Relaxed structures from a DFT study of these cases:
- the reaction OH* + BuSH → SBu* + H2O (BuSH = butanethiol) on amorphous SiO2 with 4.1 OH per nm²
- the reaction BuSH → SBu* + H* (by S-H scission, opening one of the surface's Si-O bonds; BuSH = butanethiol) on amorphous SiO2 with 4.1 OH per nm²
- butanethiol adsorbed on amorphous SiO2 with 4.1 OH per nm²

They can include metastable forms and reference structures, such as a clean host or a free molecule. Learned potentials proposed many of the starting structures, and made any amorphous part.

A slab (C4H20O59SSi29), relaxed in r2SCAN+rVV10 with the first 34 atoms held:
113
Lattice="12.0481 0 0 -0.1842 12.0409 0 0 0 32.5" pbc="T T F"
H 6.495 8.504 6
H 1.397 2.37 6.221
H 5.891 4.253 6.189
H 11.44 11.547 6.236
O 0.269 11.59 6.618
O 0.771 2.226 6.933
O 8.161 3.645 7.092
H 10.634 4.226 7.212
Si 6.606 3.958 7.436
Si 6.571 8.685 7.449
Si 0.771 0.764 7.654
O 7.192 10.182 7.744
H 2.94 4.14 7.884
Si 9.444 3.98 8.027
O 5.941 2.668 8.148
O 7.549 7.546 8.092
O 5.076 8.57 8.086
O 2.237 0.405 8.21
O 6.488 5.182 8.481
O 9.145 0.083 8.704
O 11.695 0.874 8.784
O 9.067 5.368 8.81
O 3.884 10.753 8.875
O 9.703 2.679 8.951
Si 7.654 6.183 8.968
Si 7.948 10.878 9
Si 3.326 0.06 9.346
Si 10.2 1.178 9.301
Si 4.285 9.267 9.312
O 8.806 9.659 9.647
O 2.968 8.441 9.835
O 6.863 11.426 10.101
O 5.329 9.28 10.562
O 2.308 11.819 10.685
Si 3.009 4.295 9.332
O 3.008 5.891 9.469
O 4.47 1.164 9.658
Si 5.362 2.515 9.665
O 4.378 3.745 9.99
O 1.799 3.6 10.16
O 7.304 6.47 10.51
Si 2.855 7.023 10.577
O 6.529 2.622 10.795
O 10.338 1.091 10.903
Si 9.193 9.486 11.217
O 1.409 6.799 11.286
O 10.671 10.026 11.497
O 11.72 3.267 11.554
O 4.14 7.029 11.582
Si 1.286 3.307 11.672
O 9.018 7.972 11.734
Si 7.087 11.493 11.709
O 9.03 3.165 11.774
Si 10.441 2.353 11.927
Si 7.684 7.077 11.947
Si 4.983 8.396 11.92
Si 7.591 2.439 12.01
Si 2.008 0.283 12.14
O 7.935 0.863 12.069
O 8.158 10.356 12.105
O 1.959 1.921 12.221
O 0.323 11.81 12.362
O 6.422 7.946 12.515
O 1.671 4.577 12.651
Si 1.153 6.127 12.743
O 5.837 11.309 12.715
Si 11.409 10.611 12.81
O 3.995 9.234 12.881
O 8.031 5.894 12.977
O 11.686 6.154 13.34
O 2.75 11.601 13.257
O 10.734 1.81 13.407
O 0.219 9.349 13.353
O 7.054 2.808 13.494
H 5.806 5.361 13.654
O 1.925 7.169 13.741
O 10.345 11.252 13.872
Si 3.373 10.272 13.966
H 3.701 4.479 14.286
H 7.915 10.245 14.312
Si 1.133 8.475 14.365
Si 5.944 11.309 14.375
Si 10.26 0.711 14.493
Si 8.501 5.697 14.514
H 4.933 6.658 14.48
O 9.19 4.224 14.64
C 5.399 5.68 14.609
O 8.725 1.057 14.837
O 6.189 0.783 14.897
Si 7.339 1.92 14.861
Si 11.251 6.515 14.89
O 9.66 6.787 14.914
O 2.276 9.485 14.882
O 7.149 10.367 14.88
O 4.556 10.717 14.946
C 4.39 4.669 15.118
H 9.973 4.177 15.209
H 4.882 3.715 15.333
O 0.077 7.796 15.406
O 11.175 0.816 15.824
H 1.898 3.858 15.835
S 6.818 5.959 15.777
O 11.491 5.231 15.867
H 0.332 4.982 16.14
H 3.123 6.093 16.099
O 7.19 2.778 16.206
H 7.18 3.75 16.167
C 3.588 5.127 16.326
H 10.775 1.191 16.61
C 2.523 4.104 16.703
H 2.973 3.162 17.023
H 4.254 5.296 17.178
H 1.892 4.455 17.525
